Relaxed surfaces of CaCuZnGe2 (I-4m2)

Miller indices refer to the conventional cell with roughly a = 4.2 Å, c = 10.5 Å. A slab's termination, or an adsorbate's site, needn't be the most stable one. Unless it was free, the lattice is the bulk crystal's, which may come from another functional.

A (103) slab (4 Ca, 4 Cu, 8 Ge and 4 Zn atoms), relaxed in r2SCAN with the first 10 atoms held:
20
Lattice="4.1328 0 0 -2.0664 8.1398 0 0 0 24.3939" pbc="T T F"
Cu 0 6.701 10.188
Ge 0 4.218 10.458
Ca 2.066 1.845 10.858
Ge 2.066 7.611 11.257
Zn 2.066 5.128 11.527
Cu 0 3.554 12.867
Ge 0 1.07 13.136
Ca 0 6.837 13.536
Ge 2.066 4.464 13.936
Zn 2.066 1.98 14.206
Ge 0 7.334 7.789
Cu 2.066 1.634 8.001
Ca 2.066 5.129 8.227
Ge 0 2.824 8.364
Zn 0 0.265 8.682
Cu 0 0.383 15.605
Ge 2.066 5.946 15.963
Ca 0 3.622 16.188
Zn 0 7.157 16.516
Ge 2.066 1.427 16.674

A (103) slab (4 Ca, 4 Cu, 8 Ge and 4 Zn atoms), relaxed in r2SCAN with the first 10 atoms held:
20
Lattice="4.1328 0 0 -2.0664 8.1398 0 0 0 24.3939" pbc="T T F"
Ge 0 7.334 6.539
Cu 2.066 1.634 6.751
Ca 2.066 5.129 6.977
Ge 0 2.824 7.114
Zn 0 0.265 7.432
Cu 0 6.701 8.938
Ge 0 4.218 9.208
Ca 2.066 1.845 9.608
Ge 2.066 7.611 10.007
Zn 2.066 5.128 10.277
Cu 0.001 3.566 11.636
Ge 0 1.1 11.888
Ca 0.001 6.833 12.249
Ge 2.068 4.481 12.707
Zn 2.067 1.94 13.028
Cu 0.002 0.424 14.362
Ge 2.068 5.981 14.712
Ca 0.002 3.653 14.959
Zn 0.002 7.192 15.261
Ge 2.068 1.455 15.49

A (103) slab (4 Ca, 4 Cu, 8 Ge and 4 Zn atoms), relaxed in r2SCAN with the first 10 atoms held:
20
Lattice="4.1328 0 0 -2.0664 8.1398 0 0 0 24.3939" pbc="T T F"
Ge 2.066 1.427 6.47
Zn 0 7.157 6.628
Ca 0 3.622 6.956
Ge 2.066 5.946 7.181
Cu 0 0.383 7.539
Zn 2.066 1.98 8.938
Ge 2.066 4.464 9.208
Ca 0 6.837 9.608
Ge 0 1.07 10.007
Cu 0 3.554 10.277
Zn 2.064 5.15 11.621
Ge 2.064 7.646 11.982
Ca 2.065 1.845 12.271
Ge -0.002 4.163 12.693
Cu -0.002 6.647 12.805
Zn -0.005 0.365 14.559
Ge -0.006 2.901 14.852
Ca 2.062 5.184 14.856
Cu 2.061 1.699 15.143
Ge -0.006 7.36 15.227

A (103) slab with H2O added as an adsorbate (8 Ca, 8 Cu, 16 Ge, 2 H, 1 O and 8 Zn atoms), relaxed in r2SCAN with the first 20 atoms held:
43
Lattice="8.2656 0 0 -2.0664 8.1398 0 0 0 24.3939" pbc="T T F"
Ge 0 7.334 6.539
Ge 4.133 7.334 6.539
Cu 2.066 1.634 6.751
Cu 6.199 1.634 6.751
Ca 2.066 5.129 6.977
Ca 6.199 5.129 6.977
Ge 0 2.824 7.114
Ge 4.133 2.824 7.114
Zn 0 0.265 7.432
Zn 4.133 0.265 7.432
Cu 0 6.701 8.938
Cu 4.133 6.701 8.938
Ge 0 4.218 9.208
Ge 4.133 4.218 9.208
Ca 2.066 1.845 9.608
Ca 6.199 1.845 9.608
Ge 2.066 7.611 10.007
Ge 6.199 7.611 10.007
Zn 2.066 5.128 10.277
Zn 6.199 5.128 10.277
Cu 0.004 3.562 11.636
Cu 4.138 3.567 11.633
Ge 0.004 1.102 11.879
Ge 4.137 1.109 11.876
Ca 0.002 6.831 12.249
Ca 4.134 6.833 12.245
Ge 2.066 4.478 12.704
Ge 6.209 4.478 12.704
Zn 2.06 1.944 13.026
Zn 6.213 1.944 13.028
Cu 4.141 0.398 14.33
Cu 0.004 0.421 14.359
Ge 2.072 5.983 14.696
Ge 6.199 5.983 14.697
Ca 4.14 3.651 14.925
Ca 0.006 3.682 15.07
Zn -0.001 7.178 15.256
Zn 4.14 7.178 15.255
Ge 2.112 1.433 15.477
Ge 6.165 1.433 15.482
O 0.019 3.395 17.46
H 0.791 2.818 17.573
H 7.522 2.813 17.593

A (103) slab with H2O added as an adsorbate (8 Ca, 8 Cu, 16 Ge, 2 H, 1 O and 8 Zn atoms), relaxed in r2SCAN with the first 20 atoms held:
43
Lattice="8.2656 0 0 -2.0664 8.1398 0 0 0 24.3939" pbc="T T F"
Ge 2.066 1.427 6.47
Ge 6.199 1.427 6.47
Zn 0 7.157 6.628
Zn 4.133 7.157 6.628
Ca 0 3.622 6.956
Ca 4.133 3.622 6.956
Ge 2.066 5.946 7.181
Ge 6.199 5.946 7.181
Cu 0 0.383 7.539
Cu 4.133 0.383 7.539
Zn 2.066 1.98 8.938
Zn 6.199 1.98 8.938
Ge 2.066 4.464 9.208
Ge 6.199 4.464 9.208
Ca 0 6.837 9.608
Ca 4.133 6.837 9.608
Ge 0 1.07 10.007
Ge 4.133 1.07 10.007
Cu 0 3.554 10.277
Cu 4.133 3.554 10.277
Zn 2.06 5.136 11.622
Zn 6.189 5.139 11.632
Ge 2.061 7.627 11.959
Ge 6.194 7.628 11.951
Ca 2.057 1.84 12.269
Ca 6.199 1.836 12.264
Ge 4.128 4.147 12.691
Ge -0.012 4.177 12.701
Cu 4.13 6.637 12.794
Cu -0.012 6.683 12.871
Zn 0.019 0.302 14.514
Zn 4.113 0.327 14.509
Ge 0.005 2.843 14.813
Ge 4.125 2.854 14.828
Ca 2.065 5.158 14.84
Ca 6.177 5.135 14.965
Cu 6.201 1.659 15.125
Cu 2.063 1.658 15.156
Ge 4.121 7.351 15.201
Ge 0.014 7.338 15.314
O 6.533 4.967 17.34
H 7.019 4.148 17.499
H -1.102 5.679 17.519

A (103) slab with NH3 added as an adsorbate (8 Ca, 8 Cu, 16 Ge, 3 H, 1 N and 8 Zn atoms), relaxed in r2SCAN with the first 20 atoms held:
44
Lattice="8.2656 0 0 -2.0664 8.1398 0 0 0 24.3939" pbc="T T F"
Ge 0 7.334 6.539
Ge 4.133 7.334 6.539
Cu 2.066 1.634 6.751
Cu 6.199 1.634 6.751
Ca 2.066 5.129 6.977
Ca 6.199 5.129 6.977
Ge 0 2.824 7.114
Ge 4.133 2.824 7.114
Zn 0 0.265 7.432
Zn 4.133 0.265 7.432
Cu 0 6.701 8.938
Cu 4.133 6.701 8.938
Ge 0 4.218 9.208
Ge 4.133 4.218 9.208
Ca 2.066 1.845 9.608
Ca 6.199 1.845 9.608
Ge 2.066 7.611 10.007
Ge 6.199 7.611 10.007
Zn 2.066 5.128 10.277
Zn 6.199 5.128 10.277
Cu 0.006 3.565 11.631
Cu 4.141 3.57 11.629
Ge 0.005 1.111 11.874
Ge 4.136 1.116 11.872
Ca 0.001 6.829 12.242
Ca 4.135 6.835 12.242
Ge 2.067 4.468 12.702
Ge 6.212 4.469 12.704
Zn 2.059 1.93 13.032
Zn 6.211 1.933 13.03
Cu 4.137 0.407 14.329
Cu 0.007 0.432 14.357
Ge 2.072 5.981 14.692
Ge 6.196 5.985 14.691
Ca 4.139 3.637 14.902
Ca 0.009 3.655 15.066
Zn 0.001 7.188 15.238
Zn 4.136 7.182 15.243
Ge 2.102 1.435 15.497
Ge 6.172 1.433 15.492
N -0.005 3.952 17.531
H -0.814 4.484 17.834
H 0.818 4.437 17.871
H -0.043 3.051 17.995

A (103) slab with NH3 added as an adsorbate (8 Ca, 8 Cu, 16 Ge, 3 H, 1 N and 8 Zn atoms), relaxed in r2SCAN with the first 20 atoms held:
44
Lattice="8.2656 0 0 -2.0664 8.1398 0 0 0 24.3939" pbc="T T F"
Ge 2.066 1.427 6.47
Ge 6.199 1.427 6.47
Zn 0 7.157 6.628
Zn 4.133 7.157 6.628
Ca 0 3.622 6.956
Ca 4.133 3.622 6.956
Ge 2.066 5.946 7.181
Ge 6.199 5.946 7.181
Cu 0 0.383 7.539
Cu 4.133 0.383 7.539
Zn 2.066 1.98 8.938
Zn 6.199 1.98 8.938
Ge 2.066 4.464 9.208
Ge 6.199 4.464 9.208
Ca 0 6.837 9.608
Ca 4.133 6.837 9.608
Ge 0 1.07 10.007
Ge 4.133 1.07 10.007
Cu 0 3.554 10.277
Cu 4.133 3.554 10.277
Zn 2.06 5.137 11.619
Zn 6.194 5.143 11.632
Ge 2.063 7.627 11.955
Ge 6.196 7.631 11.953
Ca 2.061 1.84 12.266
Ca 6.196 1.842 12.267
Ge -0.01 4.167 12.694
Ge 4.13 4.165 12.695
Cu -0.009 6.667 12.837
Cu 4.133 6.663 12.83
Zn -0.005 0.304 14.522
Zn 4.126 0.329 14.504
Ge 0.002 2.85 14.818
Ge 4.122 2.856 14.824
Ca 2.06 5.162 14.824
Ca 6.194 5.141 14.975
Cu 2.06 1.659 15.144
Cu 6.197 1.66 15.136
Ge 0.009 7.346 15.266
Ge 4.114 7.345 15.257
N 6.182 5.006 17.457
H 5.385 4.479 17.794
H 7.016 4.556 17.817
H 6.132 5.934 17.864

A (103) slab with NH3 added as an adsorbate (8 Ca, 8 Cu, 16 Ge, 3 H, 1 N and 8 Zn atoms), relaxed in r2SCAN with the first 20 atoms held:
44
Lattice="8.2656 0 0 -2.0664 8.1398 0 0 0 24.3939" pbc="T T F"
Ge 0 7.334 6.539
Ge 4.133 7.334 6.539
Cu 2.066 1.634 6.751
Cu 6.199 1.634 6.751
Ca 2.066 5.129 6.977
Ca 6.199 5.129 6.977
Ge 0 2.824 7.114
Ge 4.133 2.824 7.114
Zn 0 0.265 7.432
Zn 4.133 0.265 7.432
Cu 0 6.701 8.938
Cu 4.133 6.701 8.938
Ge 0 4.218 9.208
Ge 4.133 4.218 9.208
Ca 2.066 1.845 9.608
Ca 6.199 1.845 9.608
Ge 2.066 7.611 10.007
Ge 6.199 7.611 10.007
Zn 2.066 5.128 10.277
Zn 6.199 5.128 10.277
Cu 0.018 3.564 11.63
Cu 4.127 3.561 11.633
Ge -0.003 1.093 11.897
Ge 4.141 1.09 11.901
Ca 4.14 6.825 12.247
Ca -0.002 6.871 12.349
Ge 2.074 4.522 12.693
Ge 6.204 4.466 12.695
Zn 2.071 2.011 12.913
Zn 6.199 1.911 13.049
Cu 0.005 0.36 14.399
Cu 4.139 0.358 14.407
Ge 2.075 5.943 14.732
Ge 6.195 5.939 14.706
Ca 0.006 3.595 14.862
Ca 4.141 3.608 14.906
Ge 2.071 1.442 15.323
Zn 4.141 7.156 15.261
Zn -0.004 7.108 15.448
Ge 6.207 1.422 15.52
N -0.014 6.998 17.59
H -0.843 7.485 17.913
H 0.797 7.507 17.927
H -0.005 6.071 18.002

A (103) slab (6 Ca, 6 Cu, 12 Ge and 6 Zn atoms), relaxed in r2SCAN with the first 10 atoms held:
30
Lattice="4.1328 0 0 -2.0664 8.1398 0 0 0 29.7505" pbc="T T F"
Cu 0 3.554 12.867
Ge 0 1.07 13.136
Ca 0 6.837 13.536
Ge 2.066 4.464 13.936
Zn 2.066 1.98 14.206
Cu 0 0.406 15.545
Ge 2.066 6.063 15.815
Ca 0 3.689 16.214
Ge 2.066 1.316 16.614
Zn 0 6.972 16.884
Ge 0 7.18 7.852
Cu 2.066 1.513 8.027
Ca 2.065 5.016 8.181
Ge -0.001 2.733 8.333
Zn 0 0.177 8.68
Cu -0.001 6.624 10.318
Ge -0.001 4.145 10.407
Ca 2.066 1.803 10.877
Ge 2.066 7.607 11.214
Zn 2.066 5.097 11.511
Cu 2.067 5.42 18.218
Ge 2.066 2.943 18.488
Ca 0 0.536 18.833
Ge 0.001 6.311 19.318
Zn 0 3.764 19.655
Cu 2.066 2.3 20.942
Ge 0.001 7.86 21.281
Ca 2.068 5.527 21.585
Zn 0.001 0.958 21.835
Ge 0 3.363 22.138

A (112) slab (6 Ca, 6 Cu, 12 Ge and 6 Zn atoms), relaxed in r2SCAN:
30
Lattice="5.8447 0 0 0 6.0304 0 0 0 28.9969" pbc="T T F"
Ge 0.079 3.481 7.27
Ca 2.91 4.519 8.086
Zn 4.534 1.697 8.227
Cu 1.279 1.691 8.412
Ge 5.789 5.606 8.539
Ge 2.955 2.079 10.086
Zn 1.371 0.176 10.574
Cu 4.454 0.165 10.653
Ca 5.842 3.265 10.715
Ge 2.908 4.31 11.223
Ge 0.021 0.694 12.634
Ca 2.925 1.773 13.217
Cu 1.486 4.799 13.228
Zn 4.357 4.811 13.207
Ge 0.001 2.873 13.807
Ge 2.923 5.305 15.19
Ca 0.003 0.374 15.78
Zn 1.434 3.367 15.79
Cu 4.409 3.379 15.769
Ge 2.943 1.454 16.363
Ge 5.83 3.867 17.773
Cu 1.532 1.983 18.344
Ca 2.92 4.913 18.282
Zn 4.293 1.972 18.423
Ge 0.032 0.069 18.91
Ge 2.867 2.572 20.458
Cu 4.201 0.457 20.585
Zn 1.612 0.45 20.77
Ca 5.832 3.659 20.911
Ge 3.001 4.696 21.727

A (104) slab (10 Ca, 10 Cu, 20 Ge and 10 Zn atoms), relaxed in r2SCAN with the first 15 atoms held:
50
Lattice="4.1328 0 0 0 19.6108 0 0 0 26.2801" pbc="T T F"
Zn 0 8.836 12.028
Ca 2.066 13.739 12.028
Ge 0 16.145 11.957
Cu 0 18.642 12.028
Ge 0 11.333 12.1
Ca 0 2.192 13.14
Ge 2.066 4.597 13.068
Cu 2.066 7.094 13.14
Zn 2.066 16.9 13.14
Ge 2.066 19.397 13.212
Ge 0 12.661 14.18
Zn 0 5.353 14.252
Ge 0 7.85 14.324
Ca 2.066 10.255 14.252
Cu 0 15.158 14.252
Ge 0 3.466 7.683
Ca 2.066 1.386 7.94
Cu 0 5.92 8.079
Zn 2.066 4.522 8.508
Ge 2.066 7.058 8.531
Ge 2.066 11.489 8.704
Ca 0 9.3 8.79
Cu 2.066 13.895 9.191
Ge 0 19.499 9.631
Zn 0 12.468 9.656
Ge 0 15.023 9.692
Ca 2.066 17.256 9.87
Cu 0 2.359 10.029
Ge 2.066 8.042 10.826
Zn 2.066 0.752 10.911
Ge 2.066 3.313 10.907
Ca 0 5.661 10.94
Cu 2.066 10.532 11.045
Ca 0 18.279 15.271
Ge 2.066 1.099 15.392
Cu 2.066 3.678 15.436
Zn 2.066 13.294 15.433
Ge 2.066 15.853 15.434
Zn 0 2.202 16.294
Ca 2.066 6.766 16.468
Ge 0 9.047 16.525
Cu 0 11.626 16.544
Ge 0 4.575 16.652
Zn 2.066 10.133 17.266
Ca 0 14.655 17.539
Cu 2.066 19.444 17.57
Ge 2.066 16.92 17.686
Ge 2.066 12.471 17.815
Zn 0 18.036 18.269
Ge 0 0.875 18.373

A (102) slab (7 Ca, 7 Cu, 14 Ge and 7 Zn atoms), relaxed in r2SCAN with the first 12 atoms held:
35
Lattice="4.1328 0 0 0 13.4023 0 0 0 26.4063" pbc="T T F"
Ge 0 5.123 11.524
Ge 2.066 8.608 11.629
Ca 2.066 2.878 12.39
Zn 2.066 6.229 12.39
Cu 2.066 12.93 12.39
Ge 2.066 10.55 13.151
Ge 0 0.632 13.256
Cu 0 4.954 14.016
Ca 0 8.305 14.016
Zn 0 11.655 14.016
Ge 0 2.575 14.777
Ge 2.066 6.059 14.882
Ca 0 13.382 7.812
Ge 2.066 11.263 8.04
Cu 0 10.002 8.051
Ge 0 7.553 8.276
Zn 2.066 8.794 8.939
Ca 2.066 5.516 9.173
Cu 2.066 2.033 9.495
Ge 0 3.233 9.739
Ge 2.066 13.037 9.915
Zn 0 0.873 10.781
Cu 0 7.539 10.813
Ca 0 10.84 10.796
Ca 2.066 0.304 15.562
Zn 2.066 3.655 15.747
Cu 2.066 10.393 15.723
Ge 2.066 7.952 16.553
Ge 0 11.582 16.567
Zn 0 9.179 16.93
Cu 0 2.494 17.284
Ca 0 5.729 17.296
Ge 0 0.063 18.091
Ge 2.066 3.744 18.269
Zn 2.066 1.327 18.446
